Relaxed structures: F-43m BAs(111)B on P63mc ZnO(0001)A

4 cells of BAs(111)B on 4 of ZnO(0001)A, with [01-1] along [11-20]; the film is strained by −4.4% and −4.4% in the plane and +1.0% along its normal. The learned potential PET-MAD placed the film on the substrate, for up to three pairs of terminations. DFT then relaxed up to 6 Å on each side of the interface, with the rest of the substrate held and the rest of the film rigid, and the same atoms of each slab alone.

The interface (32 As, 32 B, 36 O and 36 Zn atoms), relaxed in r2SCAN+rVV10:
136
Lattice="6.4641 0 0 -3.232 5.5981 0 0 0 60.48" pbc="T T F"
Zn -1.612 2.805 7.895
O 4.848 1.049 8.727
O -0.094 3.686 8.729
O 3.323 3.683 8.731
O 1.618 0.936 8.811
Zn 1.617 4.669 9.132
Zn 0.112 1.801 9.503
Zn 3.119 1.805 9.501
Zn -1.618 4.797 9.506
O 1.617 4.664 11.206
O -0.005 1.868 11.448
O 3.227 1.868 11.449
O -1.617 4.663 11.45
Zn 1.614 0.933 12.041
Zn 4.846 0.889 11.997
Zn 0.038 3.752 11.998
Zn 3.193 3.752 11.999
O 1.616 0.933 13.983
O 4.848 0.933 13.983
O 0 3.732 13.983
O 3.232 3.732 13.983
Zn 0 1.866 14.609
Zn 3.232 1.866 14.609
Zn -1.616 4.665 14.609
Zn 1.616 4.665 14.609
O 0 1.866 16.584
O 3.232 1.866 16.584
O -1.616 4.665 16.584
O 1.616 4.665 16.584
Zn 1.616 0.933 17.209
Zn 4.848 0.933 17.209
Zn 0 3.732 17.209
Zn 3.232 3.732 17.209
O 1.616 0.933 19.185
O 4.848 0.933 19.185
O 0 3.732 19.185
O 3.232 3.732 19.185
Zn 0 1.866 19.81
Zn 3.232 1.866 19.81
Zn -1.616 4.665 19.81
Zn 1.616 4.665 19.81
O 0 1.866 21.786
O 3.232 1.866 21.786
O -1.616 4.665 21.786
O 1.616 4.665 21.786
Zn 1.616 0.933 22.411
Zn 4.848 0.933 22.411
Zn 0 3.732 22.411
Zn 3.232 3.732 22.411
O 1.616 0.933 24.387
O 4.848 0.933 24.387
O 0 3.732 24.387
O 3.232 3.732 24.387
Zn 0 1.866 25.012
Zn 3.232 1.866 25.012
Zn -1.616 4.665 25.012
Zn 1.616 4.665 25.012
O 1.614 4.665 26.946
O -0.006 1.868 27.028
O 3.235 1.869 27.028
O -1.617 4.66 27.028
Zn 1.615 0.933 27.644
Zn 4.841 0.921 27.571
Zn 0.011 3.733 27.572
Zn 3.222 3.743 27.572
O 4.924 0.467 29.551
O 1.613 0.935 29.611
O 2.784 3.898 29.551
O 0.361 4.036 29.551
B 1.612 4.667 29.681
Zn -0.083 1.355 30.506
Zn 2.824 2.192 30.507
Zn -1.137 4.854 30.506
As 1.614 4.668 32.672
As -0.003 1.863 32.824
As 3.227 1.871 32.825
As -1.613 4.668 32.825
B -1.613 2.798 33.536
B 1.616 2.832 33.532
B 0.034 5.583 33.531
B 3.208 5.577 33.532
As 3.236 0.005 35.586
As -1.617 2.8 35.596
As 1.609 2.803 35.586
As 3.232 5.593 35.586
B 1.619 0.932 36.32
B 4.855 0.929 36.323
B 0.002 3.736 36.323
B 3.231 3.728 36.323
As 1.616 0.933 38.377
As 4.848 0.933 38.377
As 0 3.732 38.377
As 3.232 3.732 38.377
B 0 1.867 39.107
B 3.232 1.867 39.107
B -1.616 4.665 39.107
B 1.616 4.665 39.107
As 0 1.866 41.166
As 3.232 1.866 41.166
As -1.616 4.665 41.166
As 1.616 4.665 41.166
B 0 0 41.895
B 3.232 0 41.895
B -1.616 2.799 41.895
B 1.616 2.799 41.895
As 0 0 43.954
As 3.232 0 43.954
As -1.615 2.799 43.954
As 1.616 2.799 43.954
B 1.616 0.933 44.684
B 4.848 0.933 44.684
B 0 3.732 44.684
B 3.232 3.732 44.684
As 1.616 0.933 46.742
As 4.848 0.933 46.742
As 0 3.732 46.742
As 3.232 3.732 46.742
B 0 1.867 47.472
B 3.232 1.867 47.472
B -1.616 4.665 47.472
B 1.616 4.665 47.472
As 0.001 1.868 49.515
As 3.229 1.87 49.515
As -1.617 4.673 49.516
As 1.614 4.67 49.549
B -1.616 2.804 50.208
B 0.01 0.01 50.26
B 3.22 0.011 50.26
B 1.615 2.79 50.259
As 0.148 0.094 52.387
As 3.075 0.091 52.386
As 1.618 2.621 52.384
As -1.618 2.804 52.352
B 4.842 0.874 52.596
B 0.056 3.765 52.597
B 3.175 3.769 52.599

The strained slab of F-43m BAs(111)B alone (32 As and 32 B atoms), relaxed in r2SCAN+rVV10:
64
Lattice="6.4641 0 0 -3.232 5.5981 0 0 0 33.6" pbc="T T F"
B 0.002 0.003 6.526
As 3.234 1.869 6.98
As 0.002 1.866 7.286
As -1.617 4.669 7.287
As 1.619 4.669 7.285
B 3.233 0.101 7.945
B 1.703 2.753 7.944
B 4.765 2.753 7.944
B 0.001 0.003 8.267
As 3.232 0.008 10.042
As 1.621 2.798 10.041
As 4.843 2.798 10.042
As 0 0.002 10.216
B 1.639 0.949 10.818
B 4.825 0.949 10.818
B 0 3.734 10.777
B 3.232 3.707 10.819
As 1.616 0.934 12.869
As 4.848 0.934 12.869
As 0 3.733 12.869
As 3.232 3.733 12.869
B 0 1.867 13.599
B 3.232 1.867 13.599
B -1.616 4.666 13.599
B 1.616 4.666 13.599
As 0 1.867 15.658
As 3.232 1.867 15.658
As -1.616 4.666 15.658
As 1.616 4.666 15.658
B 0 0.001 16.388
B 3.232 0.001 16.388
B -1.616 2.8 16.388
B 1.616 2.8 16.388
As 0 0.001 18.446
As 3.232 0.001 18.446
As -1.616 2.8 18.446
As 1.616 2.8 18.446
B 1.616 0.934 19.176
B 4.848 0.934 19.176
B 0 3.733 19.176
B 3.232 3.733 19.176
As 1.616 0.934 21.235
As 4.848 0.934 21.235
As 0 3.733 21.235
As 3.232 3.733 21.235
B 0 1.867 21.965
B 3.232 1.867 21.965
B -1.616 4.666 21.965
B 1.616 4.666 21.965
As 0.001 1.869 24.007
As 3.229 1.871 24.008
As -1.618 4.673 24.008
As 1.614 4.67 24.041
B -1.616 2.805 24.7
B 0.01 0.011 24.752
B 3.219 0.012 24.752
B 1.615 2.791 24.751
As -1.618 2.805 26.844
As 0.148 0.095 26.879
As 3.075 0.092 26.878
As 1.617 2.622 26.876
B 4.842 0.875 27.088
B 0.055 3.766 27.089
B 3.175 3.77 27.091

The interface (32 As, 32 B, 36 O and 36 Zn atoms), relaxed in r2SCAN+rVV10:
136
Lattice="6.4641 0 0 -3.232 5.5981 0 0 0 60.48" pbc="T T F"
O 1.612 0.902 7.397
O -0.032 3.749 7.402
O 3.259 3.75 7.4
Zn -1.618 4.667 7.906
Zn 0.236 2.005 7.978
Zn 2.99 2.005 7.975
Zn 1.613 4.393 7.968
O -0.012 1.861 9.918
O 3.242 1.861 9.914
O 1.615 4.678 9.911
O -1.617 4.666 9.955
Zn 1.615 0.912 10.554
Zn 4.846 0.931 10.557
Zn -0.019 3.743 10.553
Zn 3.249 3.742 10.552
O 1.616 0.933 12.524
O 4.848 0.933 12.524
O 0 3.732 12.524
O 3.232 3.732 12.524
Zn 0 1.866 13.149
Zn 3.232 1.866 13.149
Zn -1.616 4.665 13.149
Zn 1.616 4.665 13.149
O 0 1.866 15.125
O 3.232 1.866 15.125
O -1.616 4.665 15.125
O 1.616 4.665 15.125
Zn 1.616 0.933 15.75
Zn 4.848 0.933 15.75
Zn 0 3.732 15.75
Zn 3.232 3.732 15.75
O 1.616 0.933 17.725
O 4.848 0.933 17.725
O 0 3.732 17.725
O 3.232 3.732 17.725
Zn 0 1.866 18.351
Zn 3.232 1.866 18.351
Zn -1.616 4.665 18.351
Zn 1.616 4.665 18.351
O 0 1.866 20.326
O 3.232 1.866 20.326
O -1.616 4.665 20.326
O 1.616 4.665 20.326
Zn 1.616 0.933 20.952
Zn 4.848 0.933 20.952
Zn 0 3.732 20.952
Zn 3.232 3.732 20.952
O 1.616 0.933 22.927
O 4.848 0.933 22.927
O 0 3.732 22.927
O 3.232 3.732 22.927
Zn 0 1.866 23.553
Zn 3.232 1.866 23.553
Zn -1.616 4.665 23.553
Zn 1.616 4.665 23.553
O -0.003 1.865 25.548
O 3.232 1.871 25.525
O -1.617 4.665 25.523
O 1.62 4.663 25.525
Zn 1.631 0.925 26.133
Zn 4.83 0.923 26.136
Zn 0 3.749 26.133
Zn 3.236 3.735 26.162
O 1.625 0.933 28.121
O 4.829 0.923 28.131
O 0.004 3.74 28.121
O 3.244 3.739 28.122
Zn -0.008 1.862 28.499
Zn 3.225 1.887 28.827
Zn 1.63 4.649 28.827
Zn -1.612 4.668 28.856
As 3.251 1.833 31.249
As 1.596 4.699 31.248
As -1.603 4.672 31.263
O -0.274 1.706 31.577
B -0.067 0.282 31.975
B -1.402 2.598 31.976
B -0.017 5.589 32.043
B 1.875 2.95 32.117
As 0.011 0.049 34.059
As 3.249 0.012 34.085
As -1.571 2.788 34.059
As 1.636 2.813 34.103
B 1.638 0.944 34.813
B 4.864 0.944 34.832
B 0.019 3.748 34.813
B 3.283 3.764 34.765
As 1.642 0.95 36.863
As 4.874 0.95 36.863
As 0.026 3.749 36.863
As 3.258 3.749 36.863
B 0.026 1.883 37.593
B 3.258 1.883 37.593
B -1.59 4.683 37.593
B 1.642 4.683 37.593
As 0.026 1.883 39.651
As 3.258 1.883 39.651
As -1.59 4.683 39.651
As 1.642 4.683 39.651
B 0.026 0.017 40.381
B 3.258 0.017 40.381
B -1.59 2.817 40.381
B 1.642 2.817 40.381
As 0.026 0.017 42.439
As 3.258 0.017 42.439
As -1.59 2.816 42.439
As 1.642 2.816 42.439
B 1.642 0.95 43.169
B 4.874 0.95 43.169
B 0.026 3.749 43.169
B 3.258 3.749 43.169
As 1.642 0.95 45.228
As 4.874 0.95 45.228
As 0.026 3.749 45.228
As 3.258 3.749 45.228
B 0.026 1.883 45.958
B 3.258 1.883 45.958
B -1.59 4.683 45.958
B 1.642 4.683 45.958
As -0.001 1.901 48.028
As 3.283 1.902 48.028
As -1.591 4.657 48.029
As 1.64 4.685 47.973
B 0.024 0.02 48.668
B 3.259 0.02 48.67
B 1.641 2.82 48.668
B -1.59 2.821 48.905
As 3.279 0.009 50.719
As 6.46 0.006 50.716
As 1.639 2.851 50.717
B 1.636 0.955 51.074
As -1.591 2.821 51.293
B 4.871 0.79 51.645
B 0.167 3.839 51.647
B 3.114 3.835 51.644
As 1.638 4.689 53.103

The strained slab of F-43m BAs(111)B alone (32 As and 32 B atoms), relaxed in r2SCAN+rVV10:
64
Lattice="6.4641 0 0 -3.232 5.5981 0 0 0 35.84" pbc="T T F"
As 3.271 1.845 6.778
As -1.547 4.696 6.777
As 1.614 4.704 6.782
B 3.246 0.028 7.824
B 2.391 3.238 8.096
B 4.153 3.237 8.087
B 3.271 4.763 8.095
As 3.26 0.021 9.884
As -1.621 2.839 9.978
As 1.683 2.84 9.98
As -3.202 5.575 9.98
B 1.658 0.946 10.661
B 4.871 0.945 10.659
B 0.033 3.762 10.659
B 3.266 3.749 10.818
As 1.646 0.952 12.764
As 4.878 0.952 12.764
As 0.03 3.751 12.764
As 3.262 3.751 12.764
B 0.03 1.885 13.494
B 3.262 1.885 13.494
B -1.586 4.684 13.494
B 1.646 4.684 13.494
As 0.03 1.885 15.553
As 3.262 1.885 15.553
As -1.586 4.684 15.553
As 1.646 4.684 15.553
B 0.03 0.019 16.282
B 3.262 0.019 16.282
B -1.586 2.818 16.282
B 1.646 2.818 16.282
As 0.03 0.019 18.341
As 3.262 0.019 18.341
As -1.586 2.818 18.341
As 1.646 2.818 18.341
B 1.646 0.953 19.071
B 4.878 0.953 19.071
B 0.03 3.752 19.071
B 3.262 3.752 19.071
As 1.646 0.952 21.129
As 4.878 0.952 21.129
As 0.03 3.751 21.129
As 3.262 3.751 21.129
B 0.03 1.885 21.859
B 3.262 1.885 21.859
B -1.586 4.684 21.859
B 1.646 4.684 21.859
As 0.004 1.903 23.929
As 3.287 1.904 23.93
As -1.587 4.659 23.93
As 1.644 4.687 23.874
B 0.028 0.022 24.569
B 3.263 0.022 24.571
B 1.645 2.822 24.569
B -1.586 2.823 24.806
As 0 0.008 26.617
As 3.283 0.011 26.62
As 1.643 2.853 26.618
B 1.64 0.957 26.975
As -1.586 2.823 27.195
B 4.875 0.792 27.547
B 0.171 3.841 27.549
B 3.118 3.837 27.546
As 1.642 4.691 29.005
